Relaxed structures: Fm-3m NaF(100) on I-42d AgInTe2(001)

4 cells of NaF(100) on 1 of AgInTe2(001), with [01-1] along [100]; the film is strained by +1.1% and +1.1% in the plane and −0.1% along its normal. The learned potential PET-MAD placed the film on the substrate, for up to three pairs of terminations. DFT then relaxed up to 6 Å on each side of the interface, with the rest of the substrate held and the rest of the film rigid, and the same atoms of each slab alone.

The interface (7 Ag, 32 F, 7 In, 32 Na and 14 Te atoms), relaxed in r2SCAN+rVV10:
92
Lattice="6.4964 0 0 0 6.4964 0 0 0 56" pbc="T T F"
Te 4.595 5.431 7.204
Ag 4.149 3.596 9.067
In 5.988 6.089 9.365
Te 1.646 4.731 10.508
Te 4.761 1.645 10.826
In 0.046 3.262 12.297
Ag 3.062 6.338 12.265
Te 1.624 1.596 13.861
Te 4.872 4.9 13.861
Ag 0 0 15.447
In 3.248 3.248 15.447
Te 4.9 1.624 17.033
Te 1.596 4.872 17.033
In 3.248 0 18.62
Ag 0 3.248 18.62
Te 1.624 1.652 20.206
Te 4.872 4.845 20.206
In 0 0 21.793
Ag 3.248 3.248 21.793
Te 4.845 1.624 23.379
Te 1.652 4.872 23.379
In 0.027 3.194 24.944
Ag 3.1 0.169 24.994
Te 4.892 4.957 26.405
Te 1.477 1.587 26.73
In 2.773 3.791 27.851
Ag 0.299 5.594 28.19
Te 2.188 5.226 30.013
Na 0.378 0.925 32.84
Na 3.649 0.922 32.827
F 2.017 2.528 32.837
F 5.262 2.534 32.812
Na 0.384 4.147 32.808
F 2.014 5.809 32.849
F 5.262 5.784 32.813
Na 3.652 4.141 32.856
F 0.385 0.912 35.112
F 3.64 0.911 35.108
Na 2.011 2.534 35.112
Na 5.263 2.535 35.108
F 0.388 4.16 35.1
F 3.637 4.16 35.114
Na 2.011 5.786 35.121
Na 5.262 5.784 35.105
Na 0.386 0.911 37.394
Na 3.637 0.911 37.392
F 2.011 2.535 37.391
F 5.26 2.536 37.391
Na 0.387 4.159 37.39
Na 3.636 4.159 37.394
F 2.011 5.784 37.393
F 5.26 5.783 37.39
F 0.388 0.911 39.674
F 3.636 0.911 39.674
Na 2.012 2.535 39.674
Na 5.26 2.535 39.674
F 0.388 4.159 39.674
F 3.636 4.159 39.674
Na 2.012 5.783 39.674
Na 5.26 5.783 39.674
Na 0.388 0.911 41.944
Na 3.636 0.911 41.944
F 2.012 2.535 41.944
F 5.26 2.535 41.944
Na 0.388 4.159 41.944
Na 3.636 4.159 41.944
F 2.012 5.783 41.944
F 5.26 5.783 41.944
F 0.388 0.911 44.215
F 3.636 0.911 44.215
Na 2.012 2.535 44.215
Na 5.26 2.535 44.215
F 0.388 4.159 44.215
F 3.636 4.159 44.215
Na 2.012 5.783 44.215
Na 5.26 5.783 44.215
Na 0.394 0.914 46.501
Na 3.642 0.914 46.501
F 2.019 2.538 46.496
F 5.268 2.538 46.496
Na 0.394 4.162 46.501
Na 3.642 4.162 46.501
F 2.019 5.787 46.496
F 5.268 5.787 46.496
F 0.39 0.909 48.803
F 3.638 0.909 48.803
Na 2.013 2.533 48.769
Na 5.261 2.533 48.769
F 0.39 4.157 48.803
F 3.638 4.157 48.803
Na 2.013 5.781 48.769
Na 5.261 5.781 48.769

The strained slab of Fm-3m NaF(100) alone (32 F and 32 Na atoms), relaxed in r2SCAN+rVV10:
64
Lattice="6.4964 0 0 0 6.4964 0 0 0 30.24" pbc="T T F"
F 2.014 2.527 7.136
F 5.262 2.527 7.137
F 2.014 5.776 7.137
F 5.263 5.776 7.137
Na 0.389 0.904 7.153
Na 3.638 0.902 7.154
Na 0.391 4.152 7.152
Na 3.639 4.151 7.153
F 0.388 0.905 9.429
F 3.636 0.905 9.429
Na 2.012 2.528 9.426
Na 5.26 2.527 9.425
F 0.389 4.153 9.429
F 3.637 4.153 9.429
Na 2.013 5.777 9.426
Na 5.26 5.774 9.426
Na 0.385 0.909 11.711
Na 3.635 0.907 11.71
F 2.011 2.532 11.711
F 5.259 2.532 11.711
Na 0.385 4.157 11.71
Na 3.633 4.156 11.712
F 2.011 5.78 11.711
F 5.259 5.78 11.711
F 0.387 0.91 13.993
F 3.635 0.91 13.993
Na 2.011 2.534 13.993
Na 5.259 2.534 13.993
F 0.387 4.158 13.993
F 3.635 4.158 13.993
Na 2.011 5.782 13.993
Na 5.259 5.782 13.993
Na 0.387 0.91 16.263
Na 3.635 0.91 16.263
F 2.011 2.534 16.263
F 5.259 2.534 16.263
Na 0.387 4.158 16.263
Na 3.635 4.158 16.263
F 2.011 5.782 16.263
F 5.259 5.782 16.263
F 0.387 0.91 18.533
F 3.635 0.91 18.533
Na 2.011 2.534 18.533
Na 5.259 2.534 18.533
F 0.387 4.158 18.533
F 3.635 4.158 18.533
Na 2.011 5.782 18.533
Na 5.259 5.782 18.533
Na 0.393 0.913 20.82
Na 3.641 0.913 20.82
F 2.018 2.538 20.815
F 5.266 2.538 20.815
Na 0.393 4.161 20.82
Na 3.641 4.161 20.82
F 2.018 5.786 20.815
F 5.266 5.786 20.815
F 0.389 0.908 23.121
F 3.637 0.908 23.121
Na 2.011 2.532 23.087
Na 5.26 2.532 23.087
F 0.389 4.157 23.121
F 3.637 4.157 23.121
Na 2.011 5.78 23.087
Na 5.26 5.78 23.087
